Tetragonal Sr2TiPtO6 from first principles

This crystal was derived from Sr2TiPtO6 (I4/m; itself a constructed crystal) by rearranging the Ti and Pt atoms into a pattern of space group P4/mcc.

The geometry is from r2SCAN (VASP, 520 eV cutoff) under symmetry constraints. Values from PBEsol (VASP) and the machine-learned potential MACE-MPA-0 follow a separate relaxation.

Computing times, on virtual CPUs of a shared AMD EPYC server
Method | k-points | One run
r2SCAN (VASP) | 6×6×4 | 3.7 min on 8 CPUs
PBEsol (VASP) | 6×6×4 | 2.9 min on 6 CPUs
MACE-MPA-0 | n/a | under 1 s on 1 CPU
One run is the wall time to compute the 20-atom cell from scratch, at fixed geometry with those k-points, plus any analysis of its bands, orbitals and charges, which differs between methods.

A machine-learned potential finds that this structure, once disturbed, distorts and gains at least 25 meV per atom. The density of states is a broadened average over interpolated bands, and can be 20% or more from the value at the Fermi level itself.

The crystal is tetragonal (P4/mcc). Its primitive cell in POSCAR format:
Sr2TiPtO6
1.0
0 5.5185 0
5.5185 0 0
0 0 -8.0341
O Ti Pt Sr
12 2 2 4
Direct
0 0 0.7471
0.5 0.5 0.2471
0 0 0.2471
0.5 0.5 0.7471
0.2828 0.209 0.9971
0.791 0.7172 0.4971
0.209 0.2828 0.4971
0.7172 0.791 0.9971
0.209 0.7172 0.9971
0.7172 0.209 0.4971
0.2828 0.791 0.4971
0.791 0.2828 0.9971
0 0 0.4971
0 0 0.9971
0.5 0.5 0.9971
0.5 0.5 0.4971
0.5 0 0.7471
0 0.5 0.2471
0 0.5 0.7471
0.5 0 0.2471

Formation energy (eV/atom): r2SCAN gives −2.584, PBEsol gives −2.427, MACE-MPA-0 gives −2.444
Volume per atom (Å³): r2SCAN gives 12.23, PBEsol gives 12.07, MACE-MPA-0 gives 12.59
Density of states within 0.4 eV of E_F (states/eV per atom): r2SCAN gives 0.25, PBEsol gives 0.31

It has no band gap in r2SCAN, and the states at the Fermi level are mainly Pt d and O p.

At 0 K, MACE-MPA-0 finds it unstable, with imaginary vibration at the zone centre (down to 176i cm⁻¹). In r2SCAN another ordering, of space group I4/m, lies 38 meV/atom lower.